Relaxed structures from a DFT study of these cases:
- HfCl4 adsorbed on a full inhibitor layer of acetic acid (bound by AcOH → C2H3O2* + ½ H2; 5.6 per nm²) on bare TiN(100)
- the reaction [C2H3O2]* + HfCl4 → Cl* + [C2H3O2]HfCl3* at a full inhibitor layer of acetic acid (bound by AcOH → C2H3O2* + ½ H2; 5.6 per nm²) on bare TiN(100)
- HfCl4 adsorbed on a full inhibitor layer of acetic acid (bound by AcOH → C2H3O2* + ½ H2; 5.6 per nm²), less one molecule per cell, on bare TiN(100)
- the reaction [C2H3O2]* + HfCl4 → Cl* + [C2H3O2]HfCl3* at a full inhibitor layer of acetic acid (bound by AcOH → C2H3O2* + ½ H2; 5.6 per nm²), less one molecule per cell, on bare TiN(100)

They can include metastable forms and reference structures, such as a clean host or a free molecule. Learned potentials proposed many of the starting structures, and made any amorphous part.

A slab (C18Cl4H27HfN80O18Ti80), relaxed in r2SCAN+rVV10 with the first 80 atoms held:
228
Lattice="13.3585 0 0 0 13.3585 0 0 0 25" pbc="T T F"
N 0 0 6
N 6.679 0 6
Ti 4.676 0.668 6
Ti 11.355 0.668 6
N 2.672 1.336 6
N 9.351 1.336 6
Ti 0.668 2.004 6
Ti 7.347 2.004 6
N 5.343 2.672 6
N 12.023 2.672 6
Ti 3.34 3.34 6
Ti 10.019 3.34 6
N 1.336 4.008 6
N 8.015 4.008 6
Ti 6.011 4.676 6
Ti 12.691 4.676 6
N 4.008 5.343 6
N 10.687 5.343 6
Ti 2.004 6.011 6
Ti 8.683 6.011 6
N 0 6.679 6
N 6.679 6.679 6
Ti 4.676 7.347 6
Ti 11.355 7.347 6
N 2.672 8.015 6
N 9.351 8.015 6
Ti 0.668 8.683 6
Ti 7.347 8.683 6
N 5.343 9.351 6
N 12.023 9.351 6
Ti 3.34 10.019 6
Ti 10.019 10.019 6
N 1.336 10.687 6
N 8.015 10.687 6
Ti 6.011 11.355 6
Ti 12.691 11.355 6
N 4.008 12.023 6
N 10.687 12.023 6
Ti 2.004 12.691 6
Ti 8.683 12.691 6
Ti 0 0 8.112
Ti 6.679 0 8.112
N 4.676 0.668 8.112
N 11.355 0.668 8.112
Ti 2.672 1.336 8.112
Ti 9.351 1.336 8.112
N 0.668 2.004 8.112
N 7.347 2.004 8.112
Ti 5.343 2.672 8.112
Ti 12.023 2.672 8.112
N 3.34 3.34 8.112
N 10.019 3.34 8.112
Ti 1.336 4.008 8.112
Ti 8.015 4.008 8.112
N 6.011 4.676 8.112
N 12.691 4.676 8.112
Ti 4.008 5.343 8.112
Ti 10.687 5.343 8.112
N 2.004 6.011 8.112
N 8.683 6.011 8.112
Ti 0 6.679 8.112
Ti 6.679 6.679 8.112
N 4.676 7.347 8.112
N 11.355 7.347 8.112
Ti 2.672 8.015 8.112
Ti 9.351 8.015 8.112
N 0.668 8.683 8.112
N 7.347 8.683 8.112
Ti 5.343 9.351 8.112
Ti 12.023 9.351 8.112
N 3.34 10.019 8.112
N 10.019 10.019 8.112
Ti 1.336 10.687 8.112
Ti 8.015 10.687 8.112
N 6.011 11.355 8.112
N 12.691 11.355 8.112
Ti 4.008 12.023 8.112
Ti 10.687 12.023 8.112
N 2.004 12.691 8.112
N 8.683 12.691 8.112
N 0 0.004 10.245
Ti 4.675 0.675 10.216
Ti 0.668 2.013 10.223
Ti 7.362 1.996 10.222
N 5.35 2.672 10.246
Ti 10.025 3.334 10.24
Ti 3.345 3.35 10.215
Ti 6.017 4.676 10.208
Ti 12.689 4.674 10.248
Ti 2 6.018 10.224
Ti 8.687 5.999 10.224
N 6.676 6.677 10.25
Ti 11.361 7.341 10.229
Ti 4.663 7.358 10.22
Ti 0.666 8.695 10.239
Ti 7.346 8.672 10.22
Ti 3.335 10.026 10.235
Ti 10.012 10.009 10.231
Ti 6.006 11.351 10.213
Ti 12.692 11.354 10.215
N 10.684 12.018 10.245
Ti 2.008 12.702 10.233
Ti 8.678 12.679 10.225
N 6.678 13.356 10.246
Ti 11.354 0.665 10.288
N 2.674 1.345 10.251
N 9.357 1.327 10.252
N 12.024 2.669 10.258
N 1.337 4.013 10.257
N 8.02 3.999 10.255
N 10.69 5.339 10.264
N 4.009 5.351 10.25
N 0.002 6.683 10.264
N 2.665 8.023 10.26
N 9.352 8.004 10.257
N 12.019 9.35 10.257
N 5.339 9.352 10.251
N 1.338 10.696 10.259
N 8.011 10.678 10.252
N 4.006 12.027 10.257
N 6.013 4.675 12.237
N 6.006 11.352 12.239
N 4.669 0.705 12.277
Ti 9.353 1.303 12.328
N 0.672 2 12.278
N 7.356 1.972 12.28
Ti 12.032 2.667 12.343
N 3.381 3.364 12.271
N 2.02 5.999 12.285
N 8.653 5.983 12.285
N 4.657 7.378 12.281
N 11.377 7.359 12.297
N 7.352 8.643 12.282
N 0.653 8.724 12.314
Ti 12.024 9.371 12.346
N 9.985 10 12.316
N 12.687 11.36 12.251
Ti 10.676 11.998 12.31
N 2.025 12.728 12.318
N 8.668 12.655 12.317
Ti 6.679 13.347 12.346
Ti 0.003 13.354 12.31
Ti 2.677 1.369 12.36
Ti 5.363 2.677 12.355
N 10.018 3.331 12.352
Ti 1.349 4.018 12.367
Ti 8.018 3.99 12.37
N 12.701 4.681 12.367
Ti 10.691 5.332 12.384
Ti 4.019 5.353 12.355
Ti 0.002 6.686 12.388
Ti 6.673 6.667 12.354
Ti 2.652 8.038 12.382
Ti 9.349 7.99 12.366
Ti 5.329 9.353 12.356
N 3.336 10.034 12.362
Ti 1.331 10.716 12.354
Ti 7.999 10.665 12.363
Ti 4.011 12.043 12.366
N 11.364 0.636 12.456
O 6.358 13.245 14.346
O 2.6 1.745 14.386
O 5.673 2.824 14.381
O 1.658 3.783 14.362
O 7.676 3.837 14.37
O 4.32 5.555 14.376
O 10.489 5.639 14.373
O 6.328 6.563 14.374
O 0.326 6.86 14.389
O 9.43 7.617 14.39
O 2.339 7.86 14.396
O 5.644 9.48 14.37
O 11.726 9.703 14.417
O 7.658 10.473 14.379
O 1.229 11.174 14.428
O 4.345 12.261 14.391
O 10.858 11.771 14.508
O 0.052 13.086 14.509
Cl 9.232 0.994 14.855
Cl 12.25 2.564 14.869
C 2.212 2.812 14.95
C 5.273 6.163 14.946
C 5.33 12.829 14.947
C 6.691 3.307 14.96
C 9.91 6.592 14.963
C 1.337 7.346 14.975
C 6.663 9.942 14.955
C 11.012 10.541 14.981
C 0.96 12.241 14.99
Hf 11.516 0.272 15.463
H 9.431 9.464 15.743
H 2.679 13.086 15.715
C 10.191 10.132 16.152
C 1.764 12.688 16.156
C 2.424 2.964 16.426
C 5.118 6.471 16.405
C 5.276 13.062 16.429
C 6.757 3.23 16.456
C 9.813 6.498 16.456
C 1.36 7.276 16.472
H 4.574 7.418 16.466
C 6.704 9.83 16.452
H 4.794 0.673 16.583
H 3.097 3.81 16.575
H 9.724 10.977 16.646
H 1.269 0.103 16.733
H 7.38 2.37 16.714
H 1.827 6.327 16.749
H 7.225 8.901 16.699
H 9.709 5.456 16.752
H 8.991 7.104 16.835
H 2.018 11.834 16.779
H 6.282 13.118 16.839
H 2.852 2.067 16.866
H 5.766 3.098 16.886
H 1.473 3.206 16.903
H 7.247 4.115 16.858
H 4.528 5.707 16.907
H 6.087 6.593 16.885
H 10.747 6.873 16.882
H 0.348 7.285 16.87
H 1.952 8.09 16.886
H 10.806 9.567 16.85
H 5.697 9.775 16.858
H 7.261 10.656 16.889
H 4.684 12.299 16.93
Cl 12.338 12.014 17.104
Cl 10.939 1.38 17.517
